Relaxed structures from a DFT study of these cases:
- the reaction Si(nPr)(OMe)3 → C6H15O3Si* + H* (by C-H scission, with the H going to the surface's N; Si(nPr)(OMe)3 = trimethoxy(propyl)silane) on bare TiN(100)
- the reaction Si(nPr)(OMe)3 → Si(nPr)(OMe)2* + OMe* (Si(nPr)(OMe)3 = trimethoxy(propyl)silane) on bare TiN(100)
- trimethoxy(propyl)silane adsorbed on bare TiN(100)

They can include metastable forms and reference structures, such as a clean host or a free molecule. Learned potentials proposed many of the starting structures, and made any amorphous part.

A slab (C6H16N52O3SiTi52), relaxed in r2SCAN+rVV10 with the first 52 atoms held:
130
Lattice="10.77 0 0 0 10.77 0 0 0 30" pbc="T T F"
N 0 0 6
Ti 2.071 0.414 6
N 4.142 0.828 6
Ti 6.213 1.243 6
N 8.285 1.657 6
Ti 10.356 2.071 6
N 1.657 2.485 6
Ti 3.728 2.9 6
N 5.799 3.314 6
Ti 7.87 3.728 6
N 9.941 4.142 6
Ti 1.243 4.557 6
N 3.314 4.971 6
Ti 5.385 5.385 6
N 7.456 5.799 6
Ti 9.527 6.213 6
N 0.828 6.628 6
Ti 2.9 7.042 6
N 4.971 7.456 6
Ti 7.042 7.87 6
N 9.113 8.285 6
Ti 0.414 8.699 6
N 2.485 9.113 6
Ti 4.557 9.527 6
N 6.628 9.941 6
Ti 8.699 10.356 6
Ti 0 0 8.112
N 2.071 0.414 8.112
Ti 4.142 0.828 8.112
N 6.213 1.243 8.112
Ti 8.285 1.657 8.112
N 10.356 2.071 8.112
Ti 1.657 2.485 8.112
N 3.728 2.9 8.112
Ti 5.799 3.314 8.112
N 7.87 3.728 8.112
Ti 9.941 4.142 8.112
N 1.243 4.557 8.112
Ti 3.314 4.971 8.112
N 5.385 5.385 8.112
Ti 7.456 5.799 8.112
N 9.527 6.213 8.112
Ti 0.828 6.628 8.112
N 2.9 7.042 8.112
Ti 4.971 7.456 8.112
N 7.042 7.87 8.112
Ti 9.113 8.285 8.112
N 0.414 8.699 8.112
Ti 2.485 9.113 8.112
N 4.557 9.527 8.112
Ti 6.628 9.941 8.112
N 8.699 10.356 8.112
N 0 0.002 10.238
Ti 2.072 0.413 10.214
N 4.142 0.829 10.232
Ti 6.213 1.246 10.213
N 8.285 1.655 10.235
Ti 10.349 2.095 10.234
N 1.654 2.488 10.237
Ti 3.723 2.897 10.212
N 5.803 3.315 10.234
Ti 7.884 3.753 10.224
Ti 1.217 4.564 10.23
N 3.314 4.97 10.236
Ti 5.408 5.389 10.237
N 0.823 6.625 10.24
Ti 2.886 7.039 10.228
N 4.974 7.457 10.236
Ti 7.068 7.856 10.227
Ti 0.4 8.681 10.229
N 2.482 9.112 10.233
Ti 4.56 9.53 10.213
N 6.63 9.937 10.234
Ti 8.705 10.33 10.235
N 9.936 4.153 10.257
N 7.461 5.802 10.252
Ti 9.525 6.215 10.253
N 9.118 8.275 10.253
Ti 0.013 0.026 12.228
Ti 4.142 0.829 12.226
Ti 8.27 1.63 12.223
Ti 1.675 2.487 12.229
Ti 5.793 3.289 12.222
Ti 3.345 4.956 12.223
Ti 4.944 7.471 12.222
Ti 2.494 9.137 12.22
Ti 6.607 9.942 12.221
N 7.847 3.707 12.325
Ti 9.949 4.042 12.337
Ti 7.342 5.781 12.315
Ti 0.933 6.639 12.252
N 7.015 7.876 12.333
Ti 9.109 8.382 12.33
N 2.078 0.417 12.387
N 6.206 1.24 12.386
N 10.36 2.059 12.412
N 3.728 2.892 12.385
N 1.266 4.549 12.356
N 5.373 5.378 12.411
N 2.91 7.049 12.393
N 0.435 8.718 12.357
N 4.556 9.534 12.389
N 8.691 10.366 12.407
N 9.576 6.228 12.66
O 9.709 4.389 14.364
Si 9.326 6.18 14.417
O 9.077 7.996 14.373
O 7.659 5.845 14.568
H 1.401 5.882 14.555
H 1.023 7.617 14.656
H 8.13 3.202 14.969
H 6.677 7.622 15.016
H 8.569 9.853 15.055
C 1.119 6.693 15.246
H 9.77 2.564 15.287
C 9.152 3.466 15.27
H 5.77 6.11 15.29
C 6.748 6.589 15.368
C 9.166 8.992 15.366
H 10.205 9.327 15.494
H 3.19 7.122 15.731
C 10.531 6.347 15.872
C 2.256 6.872 16.243
H 9.111 3.887 16.28
H 8.791 8.634 16.329
H 10.629 5.412 16.427
H 7.067 6.58 16.414
H 10.262 7.124 16.59
H 2.417 5.956 16.817
H 2.031 7.674 16.949
